Relaxed crystal structures

ZrIr2In7 (I4/mmm), relaxed in r2SCAN:
{"group": "I4/mmm", "cell": {"a": 4.489, "c": 21.585}, "sites": [["Zr", "2a", 0, 0, 0], ["Ir", "4e", 0, 0, 0.1708], ["In", "2b", 0, 0, 0.5], ["In", "4d", 0, 0.5, 0.25], ["In", "8g", 0, 0.5, 0.1042]]}

Mg2ZrIn3 (Cmmm), relaxed in r2SCAN:
{"group": "Cmmm", "cell": {"a": 4.441, "b": 13.577, "c": 4.315}, "sites": [["Mg", "4i", 0, 0.3324, 0], ["Zr", "2a", 0, 0, 0], ["In", "2c", 0.5, 0, 0.5], ["In", "4j", 0, 0.1675, 0.5]]}

Mg2ZrIn3 (P4/mmm), relaxed in r2SCAN:
{"group": "P4/mmm", "cell": {"a": 3.158, "c": 13.393}, "sites": [["Zr", "1a", 0, 0, 0], ["Mg", "2g", 0, 0, 0.3301], ["In", "2h", 0.5, 0.5, 0.1667], ["In", "1d", 0.5, 0.5, 0.5]]}

MgZr5In3 (P63/mcm), relaxed in r2SCAN:
{"group": "P6_3/mcm", "cell": {"a": 8.758, "c": 6.012}, "sites": [["Mg", "2b", 0, 0, 0], ["Zr", "4d", "1/3", "2/3", 0], ["Zr", "6g", 0.3215, 0, 0.25], ["In", "6g", 0.6535, 0, 0.25]]}

Zr3In2Al (P4/mmm), relaxed in r2SCAN:
{"group": "P4/mmm", "cell": {"a": 3.112, "c": 13.046}, "sites": [["Zr", "1a", 0, 0, 0], ["Zr", "2g", 0, 0, 0.3472], ["In", "2h", 0.5, 0.5, 0.172], ["Al", "1d", 0.5, 0.5, 0.5]]}

Er2Ir2In (Immm), relaxed in r2SCAN:
{"group": "Immm", "cell": {"a": 4.365, "b": 5.866, "c": 8.143}, "sites": [["Er", "4i", 0, 0, 0.2964], ["Ir", "4g", 0, 0.2801, 0], ["In", "2b", 0, 0.5, 0.5]]}

Er2Ir2In (P4/mbm), relaxed in r2SCAN:
{"group": "P4/mbm", "cell": {"a": 7.368, "c": 3.817}, "sites": [["Er", "4h", 0.1713, 0.6713, 0.5], ["Ir", "4g", 0.3705, 0.8705, 0], ["In", "2a", 0, 0, 0]]}

Pd2ZrIn (Fm-3m), relaxed in r2SCAN:
{"group": "Fm-3m", "cell": {"a": 6.583}, "sites": [["Pd", "8c", 0.25, 0.25, 0.25], ["Zr", "4a", 0, 0, 0], ["In", "4b", 0.5, 0.5, 0.5]]}

Pd2ZrIn (Fm-3m), relaxed in PBEsol:
{"group": "Fm-3m", "cell": {"a": 6.532}, "sites": [["Pd", "8c", 0.25, 0.25, 0.25], ["Zr", "4a", 0, 0, 0], ["In", "4b", 0.5, 0.5, 0.5]]}

MgIn (Pm), no spin, relaxed in r2SCAN:
{"group": "Pm", "cell": {"a": 9.087, "b": 9.103, "c": 8.81, "beta": 90.14}, "sites": [["In", "1a", 0, 0, 0], ["Mg", "1a", 0.4947, 0, -0.0063], ["Mg", "1a", -0.0068, 0, 0.4995], ["Mg", "1a", 0.4941, 0, 0.4965], ["Mg", "1a", 0.2429, 0, 0.2476], ["In", "1a", 0.7399, 0, 0.2513], ["In", "1a", 0.2494, 0, 0.7402], ["In", "1a", 0.7432, 0, 0.744], ["Mg", "1b", -0.0062, 0.5, 0.0011], ["Mg", "1b", 0.496, 0.5, 0.0006], ["Mg", "1b", -0.0066, 0.5, 0.4945], ["Mg", "1b", 0.4947, 0.5, 0.4909], ["In", "1b", 0.2448, 0.5, 0.2458], ["In", "1b", 0.7423, 0.5, 0.2463], ["In", "1b", 0.2471, 0.5, 0.7464], ["In", "1b", 0.7437, 0.5, 0.7478], ["Mg", "2c", 0.2438, 0.2506, -0.0073], ["Mg", "2c", 0.747, 0.2474, 0.0021], ["Mg", "2c", 0.2458, 0.2516, 0.4987], ["Mg", "2c", 0.7422, 0.2514, 0.4926], ["In", "2c", 0.0009, 0.2483, 0.2536], ["In", "2c", 0.4847, 0.2424, 0.2445], ["In", "2c", -0.0074, 0.2556, 0.7436], ["In", "2c", 0.4987, 0.2532, 0.7461]]}
